Relaxed structures: P63/mmc Zr2InN(0001) on I-42m Cu2HgGeS4(001)

10 cells of Zr2InN(0001) on 3 of Cu2HgGeS4(001), with [1-100] along [100]; the film is strained by +0.3% and −3.5% in the plane and +1.1% along its normal. The learned potential PET-MAD placed the film on the substrate, for up to three pairs of terminations. DFT then relaxed up to 6 Å on each side of the interface, with the rest of the substrate held and the rest of the film rigid, and the same atoms of each slab alone.

The interface (30 Cu, 15 Ge, 15 Hg, 20 In, 20 N, 60 S and 40 Zr atoms), relaxed in r2SCAN+rVV10:
200
Lattice="5.4911 0 0 0 16.4734 0 0 0 53.76" pbc="T T F"
Cu 0.001 2.759 7.365
Cu 0.001 8.25 7.365
Cu 0.001 13.741 7.365
S 3.838 1.435 7.496
S 1.667 4.066 7.496
S 3.838 6.927 7.496
S 1.667 9.557 7.496
S 3.838 12.418 7.496
S 1.667 15.048 7.496
Hg 5.489 0 8.832
Hg 5.489 5.491 8.832
Hg 5.489 10.982 8.832
Ge 2.746 2.746 8.96
Ge 2.746 8.237 8.96
Ge 2.746 13.729 8.96
S 1.494 1.497 10.353
S 4.003 3.991 10.354
S 1.494 6.988 10.353
S 4.003 9.482 10.354
S 1.494 12.479 10.353
S 4.003 14.973 10.354
Cu 0.002 2.743 11.54
Cu 2.748 5.487 11.528
Cu 0.002 8.234 11.54
Cu 2.748 10.978 11.528
Cu 0.002 13.725 11.54
Cu 2.748 16.469 11.528
S 4.255 1.236 12.729
S 1.236 4.255 12.729
S 4.255 6.727 12.729
S 1.236 9.747 12.729
S 4.255 12.218 12.729
S 1.236 15.238 12.729
Ge 0 0 14.144
Hg 2.746 2.746 14.144
Ge 0 5.491 14.144
Hg 2.746 8.237 14.144
Ge 0 10.982 14.144
Hg 2.746 13.728 14.144
S 1.236 1.236 15.559
S 4.255 4.255 15.559
S 1.236 6.727 15.559
S 4.255 9.747 15.559
S 1.236 12.218 15.559
S 4.255 15.238 15.559
Cu 2.746 0 16.754
Cu 0 2.746 16.754
Cu 2.746 5.491 16.754
Cu 0 8.237 16.754
Cu 2.746 10.982 16.754
Cu 0 13.728 16.754
S 3.981 1.51 17.949
S 1.51 3.981 17.949
S 3.981 7.001 17.949
S 1.51 9.472 17.949
S 3.981 12.492 17.949
S 1.51 14.963 17.949
Hg 0 0 19.364
Ge 2.746 2.746 19.364
Hg 0 5.491 19.364
Ge 2.746 8.237 19.364
Hg 0 10.982 19.364
Ge 2.746 13.728 19.364
S 1.51 1.51 20.779
S 3.981 3.981 20.779
S 1.51 7.001 20.779
S 3.981 9.472 20.779
S 1.51 12.492 20.779
S 3.981 14.963 20.779
Cu 2.746 0 21.974
Cu 0 2.746 21.974
Cu 2.746 5.491 21.974
Cu 0 8.237 21.974
Cu 2.746 10.982 21.974
Cu 0 13.728 21.974
S 4.255 1.236 23.169
S 1.236 4.255 23.169
S 4.255 6.727 23.169
S 1.236 9.747 23.169
S 4.255 12.218 23.169
S 1.236 15.238 23.169
Ge 0 0 24.584
Hg 2.746 2.746 24.584
Ge 0 5.491 24.584
Hg 2.746 8.237 24.584
Ge 0 10.982 24.584
Hg 2.746 13.728 24.584
S 1.236 1.236 25.999
S 4.255 4.255 25.999
S 1.236 6.727 25.999
S 4.255 9.747 25.999
S 1.236 12.218 25.999
S 4.255 15.238 25.999
Cu 2.712 16.415 27.142
Cu 5.452 8.181 27.21
Cu 0.051 13.77 27.234
Cu 0.075 2.769 27.289
Cu 2.661 5.434 27.335
Cu 2.78 11.043 27.262
S 3.806 1.607 28.215
S 1.532 9.447 28.321
S 4.094 6.834 28.415
S 4.011 12.584 28.419
S 1.482 15.043 28.4
S 1.31 4.085 28.696
Ge 3.453 3.602 29.328
Ge 2.056 13.14 29.516
Ge 3.004 8.313 29.597
Hg 0.079 0.622 29.67
Hg 4.922 10.455 29.67
Hg 0.289 4.141 31.256
Cu 3.891 9.084 31.624
Cu 1.5 0.637 31.754
Cu 4.987 15.769 31.804
S 3.012 2.328 31.925
S 2.78 15.113 31.889
S 2.98 5.732 32.048
S 0.18 7.625 31.959
S 2.205 10.626 32.049
S 4.982 12.495 32.118
Zr 3.915 4.065 33.735
Zr 3.936 0.792 33.752
Zr 1.186 2.447 33.819
Zr 1.191 5.766 33.783
Zr 3.941 7.36 33.842
Zr 1.235 9.034 33.767
Zr 3.984 10.756 33.883
Zr 1.24 12.306 33.87
Zr 4.005 14.016 33.866
Zr 1.235 15.63 33.965
N 0.298 0.818 35.127
N 3.008 2.45 35.108
N 0.281 4.101 35.095
N 3.003 5.722 35.141
N 0.279 7.375 35.146
N 3.055 9.038 35.118
N 0.356 10.694 35.107
N 3.1 12.334 35.14
N 0.33 13.982 35.154
N 3.067 15.672 35.179
Zr 4.868 2.462 36.349
Zr 2.141 0.824 36.411
Zr 2.115 4.102 36.368
Zr 4.868 5.73 36.352
Zr 2.126 7.406 36.374
Zr 4.897 9.049 36.372
Zr 2.158 10.675 36.377
Zr 4.914 12.344 36.405
Zr 2.161 13.968 36.417
Zr 4.887 15.64 36.414
In 4.01 0.807 38.876
In 1.264 2.454 38.876
In 4.01 4.102 38.876
In 1.264 5.749 38.876
In 4.01 7.396 38.876
In 1.264 9.044 38.876
In 4.01 10.691 38.876
In 1.264 12.338 38.876
In 4.01 13.986 38.876
In 1.264 15.633 38.876
Zr 2.144 0.807 41.363
Zr 4.89 2.455 41.363
Zr 2.144 4.102 41.363
Zr 4.89 5.749 41.363
Zr 2.144 7.397 41.363
Zr 4.89 9.044 41.363
Zr 2.144 10.691 41.363
Zr 4.89 12.339 41.363
Zr 2.144 13.986 41.363
Zr 4.89 15.633 41.363
N 0.315 0.807 42.651
N 3.06 2.454 42.651
N 0.315 4.101 42.651
N 3.06 5.749 42.651
N 0.315 7.396 42.651
N 3.06 9.043 42.651
N 0.315 10.691 42.651
N 3.06 12.338 42.651
N 0.315 13.986 42.651
N 3.06 15.633 42.651
Zr 3.971 0.807 43.898
Zr 1.226 2.454 43.898
Zr 3.971 4.101 43.898
Zr 1.226 5.749 43.898
Zr 3.971 7.396 43.898
Zr 1.226 9.044 43.898
Zr 3.971 10.691 43.898
Zr 1.226 12.338 43.898
Zr 3.971 13.986 43.898
Zr 1.226 15.633 43.898
In 2.132 0.792 46.422
In 4.877 2.439 46.422
In 2.132 4.087 46.422
In 4.877 5.734 46.422
In 2.132 7.381 46.422
In 4.877 9.029 46.422
In 2.132 10.676 46.422
In 4.877 12.323 46.422
In 2.132 13.971 46.422
In 4.877 15.618 46.422

The strained slab of P63/mmc Zr2InN(0001) alone (20 In, 20 N and 40 Zr atoms), relaxed in r2SCAN+rVV10:
80
Lattice="5.4911 0 0 0 16.4734 0 0 0 25.6" pbc="T T F"
Zr 3.954 0.808 6.525
Zr 1.208 2.456 6.525
Zr 3.954 4.103 6.525
Zr 1.208 5.75 6.525
Zr 3.954 7.398 6.525
Zr 1.208 9.045 6.525
Zr 3.954 10.693 6.525
Zr 1.208 12.34 6.525
Zr 3.954 13.987 6.525
Zr 1.208 15.634 6.525
N 0.29 0.809 7.795
N 3.036 2.456 7.796
N 0.29 4.104 7.796
N 3.036 5.751 7.796
N 0.29 7.398 7.796
N 3.036 9.046 7.796
N 0.29 10.693 7.796
N 3.036 12.341 7.796
N 0.29 13.988 7.796
N 3.036 15.635 7.796
Zr 2.123 0.809 9.038
Zr 4.869 2.457 9.038
Zr 2.123 4.104 9.038
Zr 4.869 5.751 9.038
Zr 2.123 7.399 9.038
Zr 4.869 9.046 9.038
Zr 2.123 10.693 9.038
Zr 4.869 12.341 9.038
Zr 2.123 13.988 9.038
Zr 4.869 15.635 9.038
In 3.987 0.81 11.533
In 1.241 2.458 11.533
In 3.987 4.105 11.533
In 1.241 5.752 11.533
In 3.987 7.4 11.533
In 1.241 9.047 11.533
In 3.987 10.694 11.533
In 1.241 12.342 11.533
In 3.987 13.989 11.533
In 1.241 15.636 11.533
Zr 2.121 0.811 14.02
Zr 4.866 2.458 14.02
Zr 2.121 4.105 14.02
Zr 4.866 5.753 14.02
Zr 2.121 7.4 14.02
Zr 4.866 9.047 14.02
Zr 2.121 10.695 14.02
Zr 4.866 12.342 14.02
Zr 2.121 13.989 14.02
Zr 4.866 15.637 14.02
N 0.292 0.81 15.308
N 3.037 2.457 15.308
N 0.292 4.105 15.308
N 3.037 5.752 15.308
N 0.292 7.399 15.308
N 3.037 9.047 15.308
N 0.292 10.694 15.308
N 3.037 12.341 15.308
N 0.292 13.989 15.308
N 3.037 15.636 15.308
Zr 3.948 0.81 16.555
Zr 1.202 2.458 16.555
Zr 3.948 4.105 16.555
Zr 1.202 5.752 16.555
Zr 3.948 7.399 16.555
Zr 1.202 9.047 16.555
Zr 3.948 10.694 16.555
Zr 1.202 12.341 16.555
Zr 3.948 13.989 16.555
Zr 1.202 15.636 16.555
In 2.108 0.795 19.079
In 4.854 2.443 19.079
In 2.108 4.09 19.079
In 4.854 5.737 19.079
In 2.108 7.385 19.079
In 4.854 9.032 19.079
In 2.108 10.679 19.079
In 4.854 12.327 19.079
In 2.108 13.974 19.079
In 4.854 15.621 19.079
